Relaxed structures from a DFT study of W(C2H5)F adsorbed on W(110)

They can include metastable forms and reference structures, such as a clean host or a free molecule. Learned potentials proposed many of the starting structures, and made any amorphous part.

A slab (C2FH5W65), relaxed in rev-vdW-DF2 with the first 32 atoms held:
73
Lattice="10.9878 0 0 -3.6626 10.3594 0 0 0 25" pbc="T T F"
W 0 0 6
W 2.747 0 6
W 5.494 0 6
W 8.241 0 6
W -0.916 2.59 6
W 1.831 2.59 6
W 4.578 2.59 6
W 7.325 2.59 6
W -1.831 5.18 6
W 0.916 5.18 6
W 3.663 5.18 6
W 6.41 5.18 6
W -2.747 7.769 6
W 0 7.769 6
W 2.747 7.769 6
W 5.494 7.769 6
W 0.916 1.295 8.243
W 3.663 1.295 8.243
W 6.41 1.295 8.243
W 9.156 1.295 8.243
W 0 3.885 8.243
W 2.747 3.885 8.243
W 5.494 3.885 8.243
W 8.241 3.885 8.243
W -0.916 6.475 8.243
W 1.831 6.475 8.243
W 4.578 6.475 8.243
W 7.325 6.475 8.243
W -1.831 9.064 8.243
W 0.916 9.064 8.243
W 3.663 9.064 8.243
W 6.41 9.064 8.243
W 2.755 0 10.493
W 5.507 0.022 10.46
W -0.909 2.585 10.492
W 1.832 2.587 10.488
W 4.574 2.595 10.489
W 7.325 2.591 10.495
W 0.907 5.182 10.497
W 3.647 5.191 10.494
W 6.404 5.182 10.488
W 9.14 5.161 10.461
W -2.745 7.762 10.493
W 0.012 7.761 10.489
W 2.741 7.777 10.498
W 5.497 7.769 10.487
W -3.655 10.354 10.491
W 4.585 10.355 10.492
W 6.409 1.293 12.64
W 2.743 3.879 12.643
W 8.243 3.887 12.64
W 4.582 6.481 12.642
W 0.92 1.276 12.657
W 3.652 1.315 12.661
W 9.159 1.292 12.663
W -0.001 3.861 12.652
W 5.489 3.889 12.656
W -0.933 6.454 12.696
W 7.303 6.477 12.661
W -1.815 9.051 12.694
W 0.93 9.091 12.693
W 3.684 9.072 12.653
W 6.428 9.065 12.658
W 1.819 6.482 12.809
H 2.454 5.938 14.663
W -0.009 7.789 14.667
C 1.682 6.608 15.216
H 3.323 7.996 15.575
H 1.131 5.838 15.797
F -1.161 8.599 15.945
C 2.479 7.556 16.128
H 1.874 8.405 16.501
H 2.861 7.025 17.014

A slab (C2FH5W65), relaxed in rev-vdW-DF2 with the first 32 atoms held:
73
Lattice="10.9878 0 0 -3.6626 10.3594 0 0 0 25" pbc="T T F"
W 0 0 6
W 2.747 0 6
W 5.494 0 6
W 8.241 0 6
W -0.916 2.59 6
W 1.831 2.59 6
W 4.578 2.59 6
W 7.325 2.59 6
W -1.831 5.18 6
W 0.916 5.18 6
W 3.663 5.18 6
W 6.41 5.18 6
W -2.747 7.769 6
W 0 7.769 6
W 2.747 7.769 6
W 5.494 7.769 6
W 0.916 1.295 8.243
W 3.663 1.295 8.243
W 6.41 1.295 8.243
W 9.156 1.295 8.243
W 0 3.885 8.243
W 2.747 3.885 8.243
W 5.494 3.885 8.243
W 8.241 3.885 8.243
W -0.916 6.475 8.243
W 1.831 6.475 8.243
W 4.578 6.475 8.243
W 7.325 6.475 8.243
W -1.831 9.064 8.243
W 0.916 9.064 8.243
W 3.663 9.064 8.243
W 6.41 9.064 8.243
W 2.747 0 10.496
W 8.241 -0.001 10.489
W 10.982 0.005 10.49
W 1.826 2.594 10.49
W 4.56 2.565 10.453
W 7.319 2.594 10.498
W 10.057 2.601 10.496
W 0.917 5.18 10.489
W 3.668 5.176 10.5
W 6.415 5.175 10.482
W 9.15 5.184 10.499
W -2.729 7.796 10.451
W 0.008 7.765 10.49
W 2.759 7.761 10.495
W 5.499 7.765 10.5
W 1.838 10.354 10.49
W 3.664 1.296 12.638
W -0.003 3.89 12.649
W -1.83 9.065 12.638
W 0.91 1.3 12.661
W 6.411 1.272 12.653
W 9.151 1.297 12.65
W 2.725 3.878 12.657
W 5.476 3.854 12.663
W -0.893 6.481 12.654
W 1.835 6.47 12.656
W 7.35 6.506 12.661
W 0.92 9.062 12.663
W 3.667 9.064 12.655
W 6.409 9.088 12.657
W 8.236 3.89 12.822
W 4.563 6.485 12.765
W 6.375 5.219 14.581
H 8.859 3.401 14.727
F 4.793 6.34 15.08
C 8.059 4.056 15.245
H -1.327 5.488 15.627
H 7.515 3.284 15.828
C 8.806 5.043 16.158
H 8.172 5.896 16.481
H 9.163 4.552 17.078

A slab (C2FH5W65), relaxed in rev-vdW-DF2 with the first 32 atoms held:
73
Lattice="10.9878 0 0 -3.6626 10.3594 0 0 0 25" pbc="T T F"
W 0 0 6
W 2.747 0 6
W 5.494 0 6
W 8.241 0 6
W -0.916 2.59 6
W 1.831 2.59 6
W 4.578 2.59 6
W 7.325 2.59 6
W -1.831 5.18 6
W 0.916 5.18 6
W 3.663 5.18 6
W 6.41 5.18 6
W -2.747 7.769 6
W 0 7.769 6
W 2.747 7.769 6
W 5.494 7.769 6
W 0.916 1.295 8.243
W 3.663 1.295 8.243
W 6.41 1.295 8.243
W 9.156 1.295 8.243
W 0 3.885 8.243
W 2.747 3.885 8.243
W 5.494 3.885 8.243
W 8.241 3.885 8.243
W -0.916 6.475 8.243
W 1.831 6.475 8.243
W 4.578 6.475 8.243
W 7.325 6.475 8.243
W -1.831 9.064 8.243
W 0.916 9.064 8.243
W 3.663 9.064 8.243
W 6.41 9.064 8.243
W 8.23 0.007 10.495
W 10.98 0.002 10.488
W -0.911 2.588 10.485
W 1.832 2.59 10.491
W 4.601 2.592 10.485
W 7.329 2.608 10.481
W -1.82 5.181 10.492
W 0.925 5.176 10.492
W 3.672 5.17 10.499
W 6.412 5.189 10.483
W 0.008 7.765 10.497
W 2.75 7.767 10.486
W 5.49 7.775 10.487
W 8.236 7.762 10.495
W -0.939 10.337 10.452
W 1.816 10.351 10.489
W 8.268 3.884 12.634
W 4.571 6.504 12.642
W 7.334 6.485 12.638
W -1.83 9.07 12.639
W 0.884 1.3 12.665
W 3.617 1.271 12.658
W 6.44 1.302 12.743
W 9.177 1.29 12.67
W 0.02 3.885 12.662
W 2.751 3.852 12.686
W -0.905 6.477 12.659
W 1.842 6.453 12.66
W 0.929 9.059 12.661
W 3.669 9.065 12.668
W 6.408 9.068 12.66
W 5.505 3.897 12.755
H 5.43 4.892 14.586
W 4.929 1.901 14.717
C 5.412 3.927 15.219
H 7.581 4.067 15.453
H 4.5 4.128 15.823
F 4.869 0.659 16.136
C 6.684 3.938 16.082
H 6.824 3.001 16.646
H 6.657 4.764 16.812

A slab (C2FH5W65), relaxed in rev-vdW-DF2 with the first 32 atoms held:
73
Lattice="10.9878 0 0 -3.6626 10.3594 0 0 0 25" pbc="T T F"
W 0 0 6
W 2.747 0 6
W 5.494 0 6
W 8.241 0 6
W -0.916 2.59 6
W 1.831 2.59 6
W 4.578 2.59 6
W 7.325 2.59 6
W -1.831 5.18 6
W 0.916 5.18 6
W 3.663 5.18 6
W 6.41 5.18 6
W -2.747 7.769 6
W 0 7.769 6
W 2.747 7.769 6
W 5.494 7.769 6
W 0.916 1.295 8.243
W 3.663 1.295 8.243
W 6.41 1.295 8.243
W 9.156 1.295 8.243
W 0 3.885 8.243
W 2.747 3.885 8.243
W 5.494 3.885 8.243
W 8.241 3.885 8.243
W -0.916 6.475 8.243
W 1.831 6.475 8.243
W 4.578 6.475 8.243
W 7.325 6.475 8.243
W -1.831 9.064 8.243
W 0.916 9.064 8.243
W 3.663 9.064 8.243
W 6.41 9.064 8.243
W 2.743 0.004 10.484
W 5.492 0.01 10.492
W 1.83 2.592 10.491
W 4.574 2.596 10.492
W 7.319 2.597 10.497
W 10.059 2.561 10.453
W 0.909 5.203 10.486
W 3.65 5.186 10.499
W 6.407 5.182 10.486
W 9.155 5.161 10.49
W -2.738 7.763 10.494
W 0.016 7.781 10.478
W 2.755 7.774 10.486
W 5.501 7.767 10.487
W -3.658 10.354 10.488
W 4.572 10.352 10.496
W 9.161 1.297 12.639
W 4.606 6.478 12.639
W 0.906 9.089 12.633
W 3.666 9.072 12.644
W 0.93 1.265 12.667
W 3.657 1.311 12.661
W 6.408 1.304 12.66
W -0.008 3.83 12.665
W 2.718 3.873 12.677
W 5.474 3.888 12.658
W 8.233 3.897 12.663
W -0.918 6.517 12.734
W 7.323 6.482 12.668
W -1.844 9.088 12.671
W 6.412 9.064 12.659
W 1.83 6.486 12.766
H 2.742 6.757 14.588
W 0.085 5.287 14.721
C 1.932 6.239 15.233
H 3.287 4.538 15.5
H 1.564 7.103 15.825
F -1.114 4.881 16.12
C 2.699 5.237 16.118
H 2.029 4.63 16.751
H 3.392 5.766 16.794
